Relaxed structures from a DFT study of these cases:
- rutile TiO2 with 1 Sr for Ti and 1 O vacancy in 16 formula units; lowest arrangement found, stress-free
- anatase TiO2 with 1 Sr for Ti and 1 O vacancy in 16 formula units; lowest arrangement found, stress-free
- α-PbO2-type TiO2 with 1 Sr for Ti and 1 O vacancy in 16 formula units; lowest arrangement found, stress-free
- brookite TiO2 with 1 Sr for Ti and 1 O vacancy in 16 formula units; lowest arrangement found, stress-free

They can include metastable forms, forms that only their symmetry keeps from distorting, and reference structures, such as a clean host or a free molecule. Many lattices were held, and may come from another functional. Learned potentials proposed many of the starting structures, and made any amorphous part.

A crystal, started in the rutile structure (SrTi15O31), relaxed in PBEsol with the lattice free:
{"group": "Cm", "cell": {"a": 11.834, "b": 12.977, "c": 8.834, "beta": 131.31}, "sites": [["O", "2a", 0.1104, 0, 0.7198], ["O", "2a", 0.1393, 0, 0.3], ["O", "2a", 0.1702, 0.5, 0.2997], ["O", "2a", 0.3591, 0, 0.6953], ["O", "2a", 0.3832, 0.5, 0.721], ["O", "2a", 0.3948, 0, 0.3028], ["O", "2a", 0.4287, 0.5, 0.3384], ["O", "4b", 0.1084, 0.2473, 0.2004], ["O", "4b", 0.1365, 0.3356, 0.504], ["O", "4b", 0.1372, 0.1478, 0.5113], ["O", "4b", 0.1374, 0.0988, 0.0145], ["O", "4b", 0.1393, 0.4039, 0.9976], ["O", "4b", 0.1647, 0.2463, 0.8139], ["O", "4b", 0.3598, 0.2532, 0.2008], ["O", "4b", 0.3664, 0.4053, 0.9836], ["O", "4b", 0.3829, 0.3457, 0.5058], ["O", "4b", 0.3901, 0.0971, 0.0095], ["O", "4b", 0.3952, 0.1456, 0.51], ["O", "4b", 0.415, 0.2483, 0.8137], ["Sr", "2a", 0.1491, 0.5, 0.6174], ["Ti", "2a", 0.0134, 0, 0.999], ["Ti", "2a", 0.0213, 0.5, 0.0231], ["Ti", "2a", 0.1532, 0, 0.5601], ["Ti", "2a", 0.2772, 0, 0.0328], ["Ti", "2a", 0.2942, 0.5, 0.0733], ["Ti", "2a", 0.3344, 0, 0.4572], ["Ti", "2a", 0.3746, 0.5, 0.5098], ["Ti", "4b", 0.0009, 0.247, 0.4876], ["Ti", "4b", 0.1238, 0.2509, 0.9944], ["Ti", "4b", 0.2494, 0.2484, 0.4898], ["Ti", "4b", 0.3736, 0.2507, 0.9943]]}

A crystal, started in the rutile structure (SrTi15O31), relaxed in r2SCAN+rVV10 with the lattice free:
{"group": "Cm", "cell": {"a": 11.87, "b": 12.966, "c": 8.837, "beta": 131.51}, "sites": [["O", "2a", 0.1102, 0, 0.7193], ["O", "2a", 0.1398, 0, 0.3002], ["O", "2a", 0.1692, 0.5, 0.2995], ["O", "2a", 0.3587, 0, 0.6966], ["O", "2a", 0.382, 0.5, 0.7204], ["O", "2a", 0.394, 0, 0.3022], ["O", "2a", 0.4275, 0.5, 0.3377], ["O", "4b", 0.1076, 0.2472, 0.1998], ["O", "4b", 0.136, 0.3357, 0.5032], ["O", "4b", 0.1367, 0.1478, 0.5108], ["O", "4b", 0.1372, 0.0988, 0.0142], ["O", "4b", 0.1389, 0.404, 0.997], ["O", "4b", 0.1646, 0.2462, 0.8131], ["O", "4b", 0.3589, 0.2532, 0.2005], ["O", "4b", 0.3672, 0.4051, 0.9845], ["O", "4b", 0.3825, 0.3459, 0.5054], ["O", "4b", 0.3897, 0.0973, 0.0093], ["O", "4b", 0.3956, 0.1454, 0.5112], ["O", "4b", 0.4147, 0.2484, 0.8129], ["Sr", "2a", 0.148, 0.5, 0.6184], ["Ti", "2a", 0.0125, 0, 0.9986], ["Ti", "2a", 0.0213, 0.5, 0.022], ["Ti", "2a", 0.1529, 0, 0.5595], ["Ti", "2a", 0.2764, 0, 0.0318], ["Ti", "2a", 0.2941, 0.5, 0.0728], ["Ti", "2a", 0.3349, 0, 0.4576], ["Ti", "2a", 0.3738, 0.5, 0.5096], ["Ti", "4b", 0.0022, 0.2468, 0.4893], ["Ti", "4b", 0.1254, 0.2503, 0.9936], ["Ti", "4b", 0.2504, 0.2489, 0.4915], ["Ti", "4b", 0.3767, 0.25, 0.9965]]}

A crystal, started in the rutile structure (SrTi15O31), relaxed in LDA with the lattice free:
{"group": "Cm", "cell": {"a": 11.743, "b": 12.868, "c": 8.75, "beta": 131.52}, "sites": [["O", "2a", 0.1092, 0, 0.7204], ["O", "2a", 0.1382, 0, 0.301], ["O", "2a", 0.168, 0.5, 0.2988], ["O", "2a", 0.3606, 0, 0.6972], ["O", "2a", 0.3828, 0.5, 0.7212], ["O", "2a", 0.3951, 0, 0.3034], ["O", "2a", 0.4287, 0.5, 0.3386], ["O", "4b", 0.1063, 0.247, 0.1989], ["O", "4b", 0.1356, 0.3361, 0.5028], ["O", "4b", 0.1375, 0.1476, 0.512], ["O", "4b", 0.1377, 0.0989, 0.0152], ["O", "4b", 0.1388, 0.4037, 0.9968], ["O", "4b", 0.1634, 0.2463, 0.8111], ["O", "4b", 0.3586, 0.2532, 0.1999], ["O", "4b", 0.366, 0.4051, 0.9828], ["O", "4b", 0.3819, 0.3461, 0.5043], ["O", "4b", 0.3887, 0.0974, 0.0073], ["O", "4b", 0.3947, 0.1455, 0.5103], ["O", "4b", 0.4139, 0.2485, 0.8109], ["Sr", "2a", 0.1488, 0.5, 0.6179], ["Ti", "2a", 0.0128, 0, 0.0003], ["Ti", "2a", 0.0197, 0.5, 0.0197], ["Ti", "2a", 0.1532, 0, 0.5606], ["Ti", "2a", 0.2758, 0, 0.0309], ["Ti", "2a", 0.2932, 0.5, 0.0718], ["Ti", "2a", 0.3347, 0, 0.4573], ["Ti", "2a", 0.3734, 0.5, 0.5085], ["Ti", "4b", 0.0039, 0.247, 0.4927], ["Ti", "4b", 0.1269, 0.2504, 0.9946], ["Ti", "4b", 0.2522, 0.2486, 0.4943], ["Ti", "4b", 0.3787, 0.2504, 0.9985]]}

A crystal, started in the columbite structure (31 O, 1 Sr and 15 Ti atoms), loosely relaxed in PBEsol with the lattice free:
47
Lattice="4.6321 5.4782 0.1501 4.5568 -5.4156 -0.0528 -0.1051 -0.1817 -9.9535" pbc="T T T"
O 3.143 -3.626 -9.596
O 3.399 -0.892 -9.506
O 7.953 -0.854 -9.536
O 3.12 1.852 -9.476
Ti 2.069 -2.103 -8.766
Ti 4.489 -4.748 -8.707
Ti 6.66 -1.914 -8.63
Ti 4.387 0.804 -8.505
O 1.038 -0.781 -8.141
O 5.534 2.005 -7.882
O 5.569 -3.508 -7.832
O 5.344 -0.812 -7.755
O 8.007 0.384 -7.131
O 3.052 3.129 -7.102
O 3.335 0.461 -6.908
O 2.955 -2.355 -6.821
Ti 4.228 -1.181 -6.188
Ti 2.142 1.757 -6.141
Sr 4.902 3.836 -5.89
Ti 7.293 1.173 -5.674
O 5.692 -2.007 -5.324
O 0.903 0.697 -5.278
O 5.57 1.011 -5.271
O 3.428 -0.604 -4.512
O 7.805 -0.332 -4.506
O 3.334 2.206 -4.547
O 3.341 -3.231 -4.413
Ti 6.739 -1.676 -3.699
Ti 4.649 -4.497 -3.645
Ti 4.548 1.057 -3.585
Ti 2.479 -1.775 -3.4
O 0.957 -0.705 -2.993
O 5.787 -3.302 -2.88
O 5.526 -0.556 -2.864
O 5.84 2.171 -2.8
O 3.486 0.693 -2.031
O 8.087 0.681 -1.96
O 3.295 3.423 -2.05
O 3.367 -2.07 -1.925
Ti 2.215 1.799 -1.11
Ti 4.486 4.477 -1.091
Ti 4.576 -0.796 -1.041
Ti 6.878 1.748 -1.029
O 0.964 0.627 -0.495
O 5.771 -2.054 -0.402
O 5.571 0.665 -0.262
O 5.84 3.373 -0.342

A crystal, started in the columbite structure (31 O, 1 Sr and 15 Ti atoms), relaxed in PBEsol with the lattice free:
47
Lattice="4.5643 5.5006 0.0553 4.5597 -5.4968 -0.0221 -0.0358 -0.0692 -9.8728" pbc="T T T"
O 3.36 -3.262 -9.579
O 7.979 -0.63 -9.45
O 3.175 2.189 -9.494
O 3.31 -0.485 -9.322
Ti 4.54 -4.487 -8.674
Ti 2.216 -1.742 -8.681
Ti 4.468 0.999 -8.681
Ti 7.002 -1.789 -8.357
O 5.787 -3.352 -7.874
O 5.541 -0.703 -7.923
O 0.963 -0.602 -7.808
O 5.733 2.106 -7.798
O 3.264 -2.083 -7.054
O 3.488 0.679 -6.973
O 8.031 0.679 -7.02
O 3.361 3.401 -6.865
Ti 4.497 -0.971 -6.219
Ti 6.775 1.808 -6.222
Ti 2.285 1.752 -6.085
Ti 4.644 4.662 -6.058
O 5.771 -2.112 -5.394
O 5.548 0.654 -5.437
O 0.993 0.664 -5.286
O 5.75 3.403 -5.349
O 3.247 -3.431 -4.595
O 3.47 -0.694 -4.624
O 8.074 -0.641 -4.51
O 3.263 2.05 -4.529
Ti 6.828 -1.816 -3.781
Ti 4.439 -4.481 -3.668
Ti 2.214 -1.772 -3.724
Ti 4.629 0.866 -3.745
O 5.677 -0.6 -3.142
O 0.935 -0.63 -2.858
O 5.671 2.101 -2.87
O 5.732 -3.37 -2.785
O 3.125 -2.18 -2.237
O 3.516 0.552 -2.169
O 7.995 0.669 -2.026
O 3.121 3.425 -1.925
Ti 2.437 1.622 -1.335
Ti 6.777 1.911 -1.243
Ti 4.477 4.593 -1.195
Sr 4.883 -1.353 -1.035
O 0.985 0.792 -0.416
O 5.751 3.527 -0.376
O 5.589 0.853 -0.312

A crystal, started in the columbite structure (31 O, 1 Sr and 15 Ti atoms), loosely relaxed in r2SCAN+rVV10 with the lattice free:
47
Lattice="4.5617 5.5021 0.0521 4.557 -5.4981 -0.0234 -0.031 -0.0675 -9.8827" pbc="T T T"
O 3.363 -3.258 -9.588
O 7.97 -0.623 -9.47
O 3.182 2.195 -9.504
O 3.307 -0.48 -9.347
Ti 4.539 -4.486 -8.681
Ti 2.219 -1.733 -8.691
Ti 4.476 0.997 -8.691
Ti 7.004 -1.786 -8.372
O 5.782 -3.347 -7.881
O 5.541 -0.7 -7.934
O 0.967 -0.597 -7.815
O 5.73 2.112 -7.809
O 3.267 -2.086 -7.064
O 3.483 0.674 -6.986
O 8.022 0.673 -7.033
O 3.364 3.397 -6.88
Ti 4.496 -0.973 -6.226
Ti 6.773 1.808 -6.229
Ti 2.288 1.75 -6.092
Ti 4.642 4.658 -6.067
O 5.767 -2.116 -5.401
O 5.553 0.651 -5.443
O 5.745 3.402 -5.353
O 0.998 0.66 -5.294
O 3.25 -3.424 -4.603
O 3.47 -0.686 -4.629
O 8.069 -0.637 -4.523
O 3.268 2.056 -4.536
Ti 6.825 -1.812 -3.787
Ti 4.44 -4.479 -3.674
Ti 2.218 -1.769 -3.724
Ti 4.628 0.866 -3.749
O 5.681 -0.595 -3.138
O 0.939 -0.621 -2.859
O 5.662 2.111 -2.874
O 5.73 -3.366 -2.793
O 3.13 -2.183 -2.242
O 3.513 0.548 -2.173
O 7.986 0.669 -2.038
O 3.125 3.423 -1.932
Ti 2.441 1.616 -1.336
Ti 6.771 1.911 -1.249
Ti 4.475 4.597 -1.2
Sr 4.901 -1.373 -1.026
O 0.981 0.794 -0.417
O 5.743 3.527 -0.379
O 5.586 0.852 -0.318

A crystal, started in the columbite structure (31 O, 1 Sr and 15 Ti atoms), loosely relaxed in LDA with the lattice free:
47
Lattice="4.5286 5.4438 0.0514 4.5217 -5.438 -0.0239 -0.0296 -0.0672 -9.7953" pbc="T T T"
O 3.337 -3.222 -9.504
O 7.923 -0.61 -9.378
O 3.146 2.179 -9.42
O 3.282 -0.468 -9.27
Ti 4.498 -4.444 -8.606
Ti 2.201 -1.729 -8.617
Ti 4.434 0.984 -8.618
Ti 6.947 -1.767 -8.296
O 5.493 -0.687 -7.874
O 5.746 -3.311 -7.808
O 0.962 -0.592 -7.748
O 5.69 2.093 -7.745
O 3.243 -2.062 -7.006
O 7.968 0.666 -6.966
O 3.466 0.67 -6.926
O 3.339 3.361 -6.808
Ti 4.467 -0.953 -6.173
Ti 6.718 1.802 -6.173
Ti 2.264 1.738 -6.046
Ti 4.601 4.623 -6.017
O 5.73 -2.09 -5.353
O 5.506 0.644 -5.401
O 5.709 3.366 -5.315
O 0.988 0.66 -5.24
O 3.22 -3.386 -4.563
O 3.445 -0.679 -4.592
O 8.014 -0.629 -4.474
O 3.243 2.03 -4.494
Ti 2.198 -1.755 -3.698
Ti 6.782 -1.808 -3.747
Ti 4.587 0.85 -3.715
Ti 4.407 -4.433 -3.639
O 5.635 -0.595 -3.115
O 5.63 2.09 -2.854
O 5.694 -3.334 -2.76
O 0.933 -0.615 -2.836
O 3.113 -2.155 -2.222
O 3.498 0.534 -2.152
O 7.93 0.661 -2.015
O 3.104 3.385 -1.909
Ti 2.422 1.596 -1.316
Ti 6.715 1.898 -1.243
Ti 4.441 4.555 -1.191
Sr 4.856 -1.349 -1.022
O 0.972 0.781 -0.414
O 5.707 3.486 -0.38
O 5.545 0.839 -0.316

A crystal, started in the brookite structure (31 O, 1 Sr and 15 Ti atoms), relaxed in PBEsol with the lattice free:
47
Lattice="-0.0244 5.4362 5.1273 -0.0227 5.4643 -5.1572 -9.2934 0.0397 0.0014" pbc="T T T"
Ti -1.282 5.06 -4.437
O -9.213 6.427 -4.167
O -4.698 6.307 -3.595
Ti -5.919 4.932 -3.375
O -2.642 7.512 -2.843
O -2.138 4.925 -2.7
O -6.875 3.409 -2.41
O -7.352 6.21 -2.367
Ti -1.263 3.34 -1.877
Ti -3.514 6.085 -1.897
O -9.229 1.979 -1.683
O -4.804 4.699 -1.694
Sr -0.858 7.936 -1.31
O -4.533 1.955 -1.016
O -0.1 4.681 -1.002
O -4.674 7.391 -0.964
Ti -5.698 3.293 -0.827
Ti -5.928 8.708 -0.722
Ti -7.915 5.809 -0.606
O -2.526 6.282 -0.304
O -2.503 0.694 -0.209
O -2.117 3.386 -0.173
O -7.075 2.125 0.027
O -7.348 7.619 0.029
O -2.389 8.978 0.082
O -6.903 10.342 0.133
O -6.769 4.76 0.228
Ti -3.501 2.206 0.732
Ti -3.489 7.687 0.679
Ti -1.056 4.699 0.836
O -9.223 6.327 0.789
O -4.746 3.57 0.891
O -4.944 8.989 0.937
Ti -7.881 2.246 1.596
O -9.238 3.529 1.645
O -4.586 6.27 1.625
O -0.177 8.995 1.55
Ti -8.218 7.736 1.86
Ti -5.805 4.961 1.964
O -2.166 4.993 2.259
O -2.582 7.64 2.4
O -6.782 3.336 2.736
O -7.219 6.059 2.691
Ti -3.381 5.963 3.209
O -4.761 4.653 3.518
O -0.164 4.697 4.292
Ti -8.187 5.985 4.342

A crystal, started in the brookite structure (31 O, 1 Sr and 15 Ti atoms), loosely relaxed in r2SCAN+rVV10 with the lattice free:
47
Lattice="-0.02 5.4362 5.129 -0.0146 5.4603 -5.1546 -9.2937 0.029 0.0048" pbc="T T T"
Ti -1.269 5.049 -4.436
O -9.21 6.415 -4.157
O -4.69 6.301 -3.587
Ti -5.912 4.943 -3.365
O -2.639 7.504 -2.832
O -2.141 4.915 -2.703
O -6.874 3.405 -2.404
O -7.336 6.201 -2.363
Ti -1.256 3.332 -1.88
Ti -3.506 6.067 -1.883
O -9.225 1.967 -1.678
O -4.798 4.685 -1.688
Sr -0.834 7.926 -1.324
O -4.536 1.94 -1.009
O -0.096 4.685 -1.009
O -4.664 7.375 -0.949
Ti -5.699 3.276 -0.823
Ti -5.918 8.696 -0.714
Ti -7.914 5.793 -0.606
O -2.512 6.257 -0.288
O -2.497 0.697 -0.204
O -2.12 3.389 -0.173
O -7.073 2.113 0.035
O -7.337 7.604 0.037
O -2.378 8.97 0.07
O -6.893 10.325 0.14
O -6.77 4.747 0.231
Ti -3.482 2.211 0.734
Ti -3.48 7.693 0.69
Ti -1.075 4.726 0.832
O -9.222 6.321 0.794
O -4.741 3.567 0.893
O -4.933 8.982 0.945
Ti -7.889 2.253 1.596
O -9.236 3.536 1.63
O -4.579 6.262 1.633
O -0.168 8.993 1.555
Ti -8.196 7.723 1.866
Ti -5.794 4.95 1.96
O -2.165 4.966 2.277
O -2.568 7.625 2.405
O -6.787 3.336 2.742
O -7.21 6.058 2.692
Ti -3.376 5.949 3.219
O -4.756 4.64 3.521
O -0.155 4.698 4.286
Ti -8.179 5.971 4.346

A crystal, started in the brookite structure (31 O, 1 Sr and 15 Ti atoms), loosely relaxed in LDA with the lattice free:
47
Lattice="-0.0177 5.3848 5.0819 -0.0106 5.4073 -5.1059 -9.2166 0.0236 0.0064" pbc="T T T"
Ti -1.25 4.992 -4.39
O -9.118 6.343 -4.119
O -4.636 6.238 -3.555
Ti -5.868 4.899 -3.321
O -2.602 7.438 -2.796
O -2.119 4.868 -2.674
O -6.814 3.365 -2.382
O -7.266 6.131 -2.35
Ti -1.242 3.297 -1.862
Ti -3.467 6.011 -1.866
O -9.146 1.942 -1.659
O -4.762 4.649 -1.664
Sr -0.827 7.851 -1.299
O -4.489 1.922 -1.001
O -0.097 4.646 -1.009
O -4.61 7.305 -0.94
Ti -5.656 3.247 -0.814
Ti -5.858 8.623 -0.696
Ti -7.847 5.737 -0.604
O -2.474 6.184 -0.275
O -2.475 0.689 -0.196
O -2.102 3.351 -0.171
O -7.014 2.089 0.019
O -7.273 7.528 0.033
O -2.351 8.882 0.078
O -6.825 10.226 0.137
O -6.722 4.685 0.236
Ti -3.45 2.185 0.729
Ti -3.452 7.605 0.686
Ti -1.075 4.688 0.813
O -9.142 6.26 0.782
O -4.705 3.532 0.891
O -4.887 8.888 0.952
O -0.165 8.905 1.536
Ti -7.824 2.233 1.577
O -9.167 3.494 1.617
O -4.537 6.197 1.617
Ti -8.121 7.636 1.842
Ti -5.747 4.889 1.943
O -2.141 4.931 2.257
O -2.548 7.556 2.388
O -6.725 3.292 2.719
O -7.153 5.993 2.658
Ti -3.354 5.897 3.2
O -4.716 4.594 3.502
O -0.156 4.646 4.245
Ti -8.112 5.914 4.305
